Relaxed structures: BaHf0.5Ti0.5O3/BaSnO3 on BaSnO3(001)

Each layer is strained to the substrate's lattice, and an alloy is one ordered cell. In a superlattice, the layers' middles were held while the interfaces relaxed.

A superlattice of the two layers (Ba24Hf6O72Sn13Ti5), relaxed in r2SCAN:
120
Lattice="5.842 0 0 0 5.842 0 -0.0003 0 49.1416" pbc="T T T"
O 2.925 2.921 2.025
O 0.002 0 2.089
Ba 2.919 0 2.054
Ba -0.001 2.921 2.054
Ti 5.841 0 4.057
O 1.426 1.426 4.067
O 4.417 1.425 4.067
Hf 2.921 2.921 4.075
O 1.426 4.416 4.067
O 4.417 4.417 4.067
O 5.841 0 6.028
Ba 2.921 0 6.09
Ba 0.001 2.921 6.09
O 2.922 2.921 6.149
Hf 0 0 8.105
O 1.494 1.494 8.104
O 4.348 1.494 8.105
Ti 2.921 2.921 8.105
O 1.494 4.348 8.104
O 4.348 4.348 8.105
Ba 2.921 0 10.131
Ba 0 2.921 10.131
O 2.92 2.921 10.073
O 0.001 0 10.189
Ti 0 0 12.157
O 1.427 1.427 12.158
O 4.415 1.427 12.156
Hf 2.921 2.921 12.157
O 1.426 4.415 12.158
O 4.415 4.415 12.156
O 5.841 0 14.125
Ba 2.921 0 14.183
Ba 0 2.921 14.183
O 2.922 2.921 14.241
Hf 0 0 16.212
O 1.494 1.494 16.209
O 4.348 1.494 16.209
Ti 2.921 2.921 16.206
O 1.494 4.348 16.209
O 4.347 4.348 16.209
Ba 2.921 0 18.236
Ba 0 2.921 18.236
O 2.921 2.921 18.174
O 0 0 18.299
Ti 0 0 20.272
O 1.425 1.425 20.259
O 4.416 1.426 20.259
Hf 2.921 2.921 20.251
O 1.425 4.416 20.259
O 4.416 4.417 20.259
O 0 0 22.252
Ba 2.921 0 22.29
Ba 0 2.921 22.29
O 2.921 2.921 22.311
Sn 0 0 24.341
O 1.458 1.459 24.348
O 4.383 1.459 24.348
O 1.459 4.383 24.348
O 4.383 4.383 24.348
Sn 2.921 2.921 24.362
O 0 0 26.416
Ba 2.921 0 26.417
Ba 0 2.921 26.417
O 2.921 2.921 26.42
Sn 0 0 28.481
O 1.461 1.461 28.484
O 4.381 1.461 28.484
Sn 2.921 2.921 28.487
O 1.461 4.381 28.484
O 4.381 4.381 28.484
O -0.001 0 30.549
Ba 2.921 0 30.55
Ba 0 2.921 30.55
O 2.921 2.921 30.551
Sn 0 0 32.616
O 1.46 1.461 32.616
O 4.381 1.46 32.616
Sn 2.921 2.921 32.616
O 1.46 4.382 32.616
O 4.381 4.381 32.616
O 0 0 34.682
Ba 2.921 0 34.682
Ba 0 2.921 34.682
O 2.92 2.921 34.682
Sn 0 0 36.747
O 1.46 1.461 36.748
O 4.381 1.46 36.747
Sn 2.921 2.921 36.747
O 1.46 4.382 36.748
O 4.381 4.381 36.747
O -0.001 0 38.813
Ba 2.921 0 38.813
Ba 0 2.921 38.813
O 2.921 2.921 38.813
Sn 0 0 40.87
O 1.46 1.461 40.87
O 4.382 1.46 40.871
Sn 2.921 2.921 40.87
O 1.461 4.382 40.87
O 4.382 4.382 40.871
O 0.001 0 42.928
Ba 2.922 0 42.927
Ba 0.001 2.921 42.927
O 2.921 2.921 42.926
Sn 0.001 0 44.986
O 1.462 1.461 44.989
O 4.382 1.461 44.988
Sn 2.922 2.921 44.984
O 1.462 4.381 44.989
O 4.382 4.381 44.988
O 0.002 0 47.04
Ba 2.919 0 47.034
Ba 0 2.921 47.034
O 2.925 2.921 47.039
Hf 0 0 49.125
O 1.467 1.463 49.118
O 4.381 1.464 49.118
Sn 2.922 2.921 49.107
O 1.466 4.379 49.118
O 4.381 4.378 49.118
